Relaxed surfaces of Ti4TaN5 (I4/m)

Miller indices refer to the conventional cell with roughly a = 6.8 Å, c = 4.3 Å. A slab's termination, or an adsorbate's site, needn't be the most stable one. Unless it was free, the lattice is the bulk crystal's, which may come from another functional.

A (310) slab (25 N, 5 Ta and 20 Ti atoms), relaxed in r2SCAN:
50
Lattice="4.2684 0 0 2.1342 10.6781 0 0 0 23.508" pbc="T T F"
N 2.134 2.138 7.377
N 4.268 4.282 7.402
N 2.134 6.414 7.448
N 4.268 8.529 7.397
N 2.134 10.669 7.401
Ta 4.268 2.137 7.61
Ti 2.134 4.323 7.625
Ti 4.268 6.401 7.617
Ti 2.134 8.536 7.603
Ti 4.268 10.635 7.613
N 2.134 0.018 9.621
Ti 4.268 0.005 9.614
Ti 2.134 2.121 9.612
N 4.268 2.149 9.628
N 2.134 4.264 9.615
Ti 4.268 4.302 9.596
Ti 2.134 6.393 9.615
N 2.134 8.538 9.641
Ta 4.268 8.537 9.609
N 4.268 6.391 9.651
Ti 2.134 0.016 11.711
N 2.134 2.118 11.746
Ti 4.268 2.11 11.71
N 2.134 10.665 11.734
Ta 2.134 4.271 11.754
N 4.268 4.271 11.754
N 2.134 6.424 11.762
Ti 4.268 6.432 11.798
Ti 2.134 8.526 11.797
N 4.268 8.556 11.774
N 2.134 0.004 13.867
Ta 4.268 0.005 13.899
Ti 2.134 2.149 13.893
N 4.268 2.151 13.857
Ti 4.268 4.241 13.912
N 2.134 4.279 13.893
Ti 2.134 6.421 13.896
N 4.268 6.394 13.88
N 2.134 8.525 13.887
Ti 4.268 8.537 13.894
Ti 2.134 0.007 15.905
Ti 4.268 2.141 15.891
Ti 2.134 4.22 15.883
Ta 4.268 6.406 15.898
Ti 2.134 8.586 15.895
N 4.268 0.013 16.111
N 2.134 2.129 16.06
N 4.268 4.26 16.106
N 2.134 6.404 16.131
N 4.268 8.552 16.107

A (001) slab (25 N, 5 Ta and 20 Ti atoms), relaxed in r2SCAN:
50
Lattice="6.7534 0 0 0 6.7534 0 0 0 23.4367" pbc="T T F"
N 3.377 3.377 7.331
N 4.734 0.677 7.375
N 0.677 2.019 7.375
N 6.076 4.734 7.375
N 2.019 6.076 7.375
Ta 0 0 7.586
Ti 2.751 1.361 7.575
Ti 5.392 2.751 7.575
Ti 1.361 4.002 7.575
Ti 4.002 5.392 7.575
N 0 0 9.593
Ti 4.691 0.678 9.574
N 2.68 1.333 9.6
Ti 0.678 2.063 9.574
N 5.421 2.68 9.6
Ta 3.377 3.377 9.554
N 1.333 4.073 9.6
Ti 6.075 4.691 9.574
N 4.073 5.421 9.6
Ti 2.063 6.075 9.574
Ta 0 0 11.718
N 4.718 0.693 11.718
Ti 2.722 1.327 11.718
N 0.693 2.035 11.718
Ti 5.427 2.722 11.718
N 3.377 3.377 11.718
Ti 1.327 4.032 11.718
N 6.06 4.718 11.718
Ti 4.032 5.427 11.718
N 2.035 6.06 11.718
N 0 0 13.844
N 2.68 1.333 13.837
N 5.421 2.68 13.837
N 1.333 4.073 13.837
N 4.073 5.421 13.837
Ti 4.691 0.678 13.863
Ti 0.678 2.063 13.863
Ta 3.377 3.377 13.883
Ti 6.075 4.691 13.863
Ti 2.063 6.075 13.863
Ta 0 0 15.85
Ti 2.751 1.361 15.862
Ti 5.392 2.751 15.862
Ti 1.361 4.002 15.862
Ti 4.002 5.392 15.862
N 4.734 0.677 16.062
N 0.677 2.019 16.062
N 3.377 3.377 16.106
N 6.076 4.734 16.062
N 2.019 6.076 16.062
